Relaxed structures: amorphous Fe63Co21Zr9Ta7

A learned potential made each cell by melting and quenching, and DFT then relaxed it at 0 K.

A cell of the glass, with its volume free (21 Co, 63 Fe, 7 Ta and 9 Zr atoms), relaxed in r2SCAN:
100
Lattice="10.9506 0 0 0 10.9506 0 0 0 10.9506" pbc="T T T"
Zr 4.756 2.634 0.04
Fe 10.073 6.227 0.023
Fe 1.486 5.419 0.083
Fe 3.893 5.169 0.231
Ta 0.664 1.796 0.41
Fe 6.272 4.995 0.38
Fe 6.853 9.316 0.523
Co 2.931 7.289 0.69
Fe 7.695 6.901 0.798
Ta 9.723 8.614 0.928
Fe 6.67 0.962 1.038
Fe 8.665 4.631 1.095
Fe 4.419 9.134 1.233
Ta 2.899 0.364 1.3
Fe 9.162 2.063 1.571
Fe 0.091 4.227 1.644
Fe 1.57 9.087 1.558
Fe 2.652 3.131 1.759
Fe 5.202 6.872 1.817
Fe 10.684 10.9 1.761
Fe 6.9 3.323 2.009
Co 0.751 6.928 2.128
Co 8.333 10.661 2.24
Fe 4.813 4.469 2.393
Co 2.577 5.368 2.386
Fe 4.971 2.087 2.714
Fe 7.572 8.439 2.693
Fe 7.101 5.743 2.85
Fe 9.483 6.373 2.764
Fe 5.679 10.647 2.858
Fe 0.76 2.148 3.011
Co 3.262 7.513 2.979
Fe 9.139 3.626 3.357
Fe 9.968 9.029 3.409
Fe 3.403 9.703 3.388
Fe 7.412 1.606 3.471
Co 1.088 10.654 3.563
Co 0.424 4.941 3.784
Fe 3.181 1.033 3.882
Fe 9.839 0.964 4.045
Fe 5.535 8.197 3.967
Fe 1.416 8.429 4.152
Co 4.561 5.884 4.283
Zr 2.919 3.598 4.566
Ta 6.419 4.011 4.625
Co 2.13 6.282 4.681
Co 5.501 1.544 4.934
Co 10.679 6.991 4.906
Zr 7.567 10.46 5.063
Fe 10.899 3.124 5.162
Zr 7.902 7.197 5.202
Co 4.764 10.26 5.222
Fe 9.297 5.022 5.286
Fe 1.251 1.186 5.403
Fe 3.694 7.984 5.513
Fe 8.417 2.539 5.607
Fe 2.407 10.091 5.665
Zr 10.502 9.675 5.908
Co 0.742 5.231 6.239
Fe 3.599 1.249 6.343
Fe 5.464 6.114 6.414
Fe 5.975 8.645 6.528
Fe 10.204 1.304 6.705
Fe 4.617 3.786 6.683
Fe 3.059 5.631 6.798
Fe 6.384 2.274 6.93
Fe 7.536 4.725 6.931
Fe 10.137 3.885 7.332
Zr 1.598 7.945 7.308
Fe 5.746 0.043 7.354
Fe 8.264 8.915 7.422
Zr 1.756 2.911 7.587
Fe 8.254 0.267 7.673
Co 3.701 10.025 7.737
Fe 1.341 10.873 7.815
Zr 9.75 6.547 7.914
Fe 4.346 7.756 7.936
Fe 6.962 6.896 8.079
Ta 8.34 2.678 8.406
Fe 4.332 1.976 8.456
Co 1.079 5.372 8.633
Fe 10.34 9.47 8.708
Fe 6.055 4.129 8.797
Co 3.774 4.588 8.876
Co 6.507 9.431 8.901
Fe 10.818 1.462 8.966
Fe 6.503 1.238 9.358
Fe 2.884 6.674 9.374
Fe 2.562 0.803 9.656
Co 7.953 5.38 9.657
Fe 8.357 8.055 9.759
Fe 2.878 9.163 9.933
Ta 10.317 3.87 10.023
Ta 5.467 7.26 10.146
Fe 4.819 10.673 10.117
Co 2.195 3.286 10.191
Fe 0.786 7.786 10.222
Zr 8.867 0.205 10.346
Co 0.734 10.253 10.482
Co 7.615 2.934 10.738

A cell of the glass, with its volume free (21 Co, 63 Fe, 7 Ta and 9 Zr atoms), relaxed in r2SCAN:
100
Lattice="10.9497 0 0 0 10.9497 0 0 0 10.9497" pbc="T T T"
Fe 7.76 8.198 0.095
Fe 3.451 2.446 0.203
Fe 1.434 5.429 0.244
Zr 4.09 6.663 0.216
Fe 3.073 9.225 0.281
Zr 10.184 7.065 0.42
Fe 1.958 0.536 0.52
Co 7.307 3.672 0.629
Zr 9.417 10.359 0.643
Co 0.859 9.258 0.889
Fe 1.054 2.996 0.974
Ta 4.655 0.277 1.299
Fe 7.213 1.248 1.275
Fe 5.305 2.785 1.816
Fe 6.816 9.867 1.77
Co 5.863 5.156 1.853
Co 10.926 4.907 2.022
Co 8.385 5.551 2.019
Fe 6.411 7.401 1.981
Zr 9.275 2.704 2.114
Zr 3.029 4.413 2.263
Fe 4.397 8.731 2.305
Ta 1.805 7.312 2.38
Ta 0.384 0.666 2.51
Fe 8.541 8.214 2.471
Fe 2.859 1.755 2.566
Fe 2.437 10.136 2.584
Co 4.415 6.477 2.95
Fe 10.796 8.959 2.919
Co 7.039 3.686 3.127
Co 8.846 10.624 3.231
Co 6.831 0.928 3.537
Fe 0.754 3.033 3.486
Fe 10.057 6.589 3.459
Fe 4.609 10.631 3.851
Co 4.793 2.148 3.988
Fe 6.772 9.275 4.084
Co 9.405 4.366 4.247
Co 0.868 5.253 4.245
Co 2.601 8.871 4.458
Fe 9.933 1.447 4.575
Fe 5.1 4.496 4.575
Fe 4.846 7.911 4.605
Fe 2.981 6.124 4.699
Zr 7.338 6.246 4.663
Fe 9.168 8.472 4.793
Fe 2.708 3.624 4.936
Fe 0.029 10.266 4.908
Zr 2.246 0.904 5.032
Fe 0.611 7.678 5.226
Ta 7.568 2.735 5.269
Co 8.314 10.548 5.508
Fe 6.175 0.43 5.837
Ta 10.918 3.32 6.041
Fe 4.219 9.799 6.115
Fe 9.976 5.99 6.163
Fe 4.63 2.278 6.294
Fe 1.465 5.468 6.534
Co 2.771 7.544 6.475
Fe 6.478 8.719 6.461
Fe 5 6.714 6.668
Fe 1.687 9.586 6.712
Fe 9.111 1.339 6.875
Fe 6.074 4.202 6.874
Fe 3.743 4.727 6.895
Fe 0.534 0.863 7.121
Fe 8.718 7.893 7.051
Fe 10.18 9.74 7.098
Fe 2.213 2.933 7.17
Fe 8.575 4.22 7.164
Fe 3.063 0.527 7.598
Fe 7.082 6.273 7.671
Co 7.774 10.295 7.766
Fe 6.969 1.911 7.944
Fe 0.312 7.484 7.928
Fe 5.449 0 8.114
Fe 2.709 6.357 8.522
Fe 4.384 2.729 8.625
Fe 9.905 2.816 8.617
Zr 4.013 8.702 8.605
Ta 0.373 4.927 8.798
Co 5.056 5.54 8.813
Fe 9.008 6.185 8.949
Co 6.825 8.283 8.879
Co 9.525 0.355 8.969
Fe 7.103 4.022 9.15
Fe 9.304 8.838 9.235
Ta 1.543 2.045 9.34
Zr 1.043 10.005 9.319
Fe 2.853 4.301 9.695
Fe 3.781 0.312 9.854
Fe 7.091 10.627 10.107
Co 1.553 7.537 10.197
Fe 5.854 1.854 10.289
Fe 8.367 1.993 10.279
Fe 7.011 5.989 10.574
Fe 5.095 4.161 10.722
Fe 9.512 4.345 10.725
Co 10.603 1.56 10.826
Fe 5.472 8.979 10.886

A cell of the glass, with its volume free (21 Co, 63 Fe, 7 Ta and 9 Zr atoms), relaxed in r2SCAN:
100
Lattice="10.9572 0 0 0 10.9572 0 0 0 10.9572" pbc="T T T"
Fe 6.44 6.711 0
Fe 0.479 7.243 0.043
Fe 10.879 2.673 0.414
Zr 4.877 8.974 0.357
Fe 1.843 9.248 0.414
Fe 1.739 4.666 0.497
Fe 2.83 7.084 0.543
Co 8.742 3.621 0.555
Fe 7.878 8.87 0.608
Fe 6.084 4.172 0.664
Co 10.304 9.322 0.657
Ta 8.998 0.671 0.845
Fe 2.309 2.007 0.829
Zr 5.085 1.351 1.034
Fe 10.546 4.817 1.622
Zr 9.104 6.86 1.616
Co 3.564 3.823 1.725
Co 2.966 10.705 1.679
Fe 7.398 2.316 2.032
Fe 6.974 10.474 2.02
Ta 4.758 6.111 2.154
Fe 0.837 8.552 2.44
Co 1.224 3.329 2.51
Zr 0.56 0.526 2.582
Fe 7.6 4.886 2.564
Fe 6.57 7.876 2.569
Fe 3.329 8.133 2.644
Fe 9.692 2.748 2.706
Fe 1.698 5.996 2.708
Co 9.151 9.254 2.857
Fe 4.896 10.006 2.988
Fe 3.227 1.606 3.169
Ta 5.349 3.58 3.375
Fe 8.731 0.54 3.501
Fe 10.045 5.071 3.9
Ta 6.077 1.015 3.95
Co 10.555 7.398 3.962
Fe 2.754 10.149 4.011
Co 2.81 3.718 4.199
Co 6.007 5.729 4.299
Fe 7.081 9.501 4.265
Fe 1.913 7.819 4.631
Fe 0.35 3.02 4.657
Fe 3.636 5.844 4.694
Co 0.493 9.837 4.712
Zr 8.044 3.159 4.817
Ta 4.775 8.17 4.927
Fe 1.238 5.348 5.104
Co 10.265 0.943 5.216
Fe 1.785 1.059 5.338
Zr 8.037 6.654 5.326
Fe 9.297 9.249 5.337
Fe 4.15 1.985 5.403
Fe 7.87 0.321 5.728
Fe 5.298 10.614 5.936
Fe 5.176 4.147 6.087
Fe 9.836 4.44 6.239
Fe 10.723 6.957 6.184
Co 2.767 9.705 6.283
Fe 2.361 3.235 6.482
Co 6.958 8.774 6.533
Co 5.247 6.401 6.715
Fe 6.253 1.852 6.77
Fe 0.627 9.053 6.935
Fe 0.012 2.394 6.991
Ta 2.627 7.088 6.977
Co 3.509 0.722 7.212
Co 8.641 2.07 7.218
Fe 9.783 10.815 7.327
Fe 7.444 4.328 7.361
Fe 0.753 4.977 7.58
Fe 9.103 8.408 7.676
Fe 1.128 0.382 7.761
Ta 4.776 9.061 7.84
Fe 3.506 4.859 7.868
Fe 9.321 5.928 7.986
Fe 7.354 10.746 7.966
Fe 4.457 2.692 8.08
Fe 7.015 6.735 8.186
Co 0.281 7.201 8.557
Fe 9.609 3.639 8.71
Fe 5.324 0.476 8.857
Fe 5.692 4.743 9.014
Fe 10.042 1.336 9.227
Zr 1.597 2.953 9.194
Fe 4.503 6.963 9.194
Fe 2.456 8.416 9.215
Fe 6.86 8.713 9.33
Fe 0.233 9.415 9.338
Fe 2.074 5.97 9.459
Zr 7.19 2.39 9.583
Fe 8.977 10.117 9.671
Zr 2.977 0.136 9.768
Fe 7.986 5.165 9.94
Co 9.043 7.519 9.905
Fe 10.581 5.202 10.153
Co 4.081 3.031 10.331
Fe 6.879 10.846 10.559
Co 4.075 5.233 10.66
Co 0.575 0.398 10.758

A cell of the glass, with its volume free (21 Co, 63 Fe, 7 Ta and 9 Zr atoms), relaxed in r2SCAN:
100
Lattice="10.9342 0 0 0 10.9342 0 0 0 10.9342" pbc="T T T"
Fe 4.841 0.161 0.023
Fe 7.057 10.158 0.079
Zr 9.292 8.677 0.157
Co 6.25 3.441 0.283
Fe 10.467 4.63 0.449
Zr 1.815 3.413 0.473
Zr 8.139 5.748 0.637
Fe 2.516 6.501 0.826
Fe 4.601 8.606 0.85
Fe 9.202 0.425 1.068
Zr 5.218 5.988 1.205
Fe 0.008 6.855 1.214
Fe 6.97 8.118 1.501
Fe 1.633 8.895 1.478
Fe 8.446 3.122 1.6
Co 6.861 1.225 1.77
Ta 4.179 2.016 1.85
Co 3.412 10.392 2.065
Zr 1.03 0.737 2.223
Fe 5.702 10.24 2.366
Fe 10.735 3.061 2.476
Fe 3.562 4.595 2.469
Co 1.311 5.256 2.505
Fe 10.392 9.445 2.481
Fe 6.042 3.784 2.613
Co 9.825 5.241 2.741
Co 8.932 7.54 2.716
Fe 8.111 9.931 2.677
Ta 3.313 7.516 3.145
Co 9.287 1.147 3.28
Fe 7.475 5.783 3.25
Fe 2.088 3.093 3.454
Ta 6.172 8.102 3.812
Co 1.764 9.573 3.822
Fe 5.109 1.026 3.91
Fe 7.205 2.184 3.858
Zr 0.324 7.311 4.041
Fe 5.114 5.634 4.116
Co 2.825 1.014 4.326
Fe 9.205 3.496 4.369
Fe 0.388 4.428 4.606
Fe 2.642 5.497 4.706
Fe 4.154 9.689 4.706
Fe 10.184 10.419 4.719
Fe 0.521 1.654 4.837
Fe 8.621 8.514 4.833
Ta 4.479 3.271 4.87
Ta 7.088 10.812 4.944
Fe 7.013 4.254 4.968
Co 9.184 5.868 5.04
Fe 6.918 6.537 5.728
Fe 4.593 7.324 5.665
Co 2.319 7.837 5.729
Fe 9.005 1.569 5.797
Co 2.196 3.473 5.948
Fe 1.969 10.281 6.025
Co 4.509 0.588 6.225
Fe 6.728 2.319 6.318
Fe 0.079 8.802 6.367
Fe 6.464 8.974 6.514
Fe 0.018 2.918 6.855
Fe 8.728 10.168 6.91
Fe 2.178 1.439 6.994
Fe 8.711 4.3 6.999
Zr 0.497 5.693 6.95
Fe 10.802 0.383 7.056
Fe 6.096 4.74 7.06
Ta 8.821 7.418 7.121
Zr 3.579 5.563 7.391
Ta 3.891 9.038 7.442
Fe 4.487 2.708 7.573
Fe 5.87 7.193 7.988
Fe 1.705 7.812 8.052
Zr 6.426 0.44 8.231
Fe 9.006 2.055 8.237
Fe 2.216 3.386 8.5
Co 10.377 8.878 8.598
Fe 1.421 10.213 8.588
Fe 3.612 0.495 8.685
Co 6.669 3.134 8.661
Co 7.835 5.806 8.691
Fe 7.745 8.969 8.804
Co 0.756 1.556 9.054
Fe 10.795 3.884 9.06
Fe 9.317 0.002 9.444
Fe 5.317 9.275 9.425
Fe 5.763 5.163 9.515
Fe 10.075 6.397 9.467
Fe 1.562 5.697 9.616
Fe 3.858 7.167 9.731
Fe 8.54 3.873 9.866
Fe 4.486 2.423 10.008
Co 3.647 4.682 10.166
Co 1.009 7.959 10.246
Fe 6.555 7.496 10.253
Co 2.942 9.393 10.292
Fe 7.627 1.634 10.446
Fe 2.431 0.775 10.766
Fe 10.207 2.161 10.799
Co 0.385 10.365 10.804
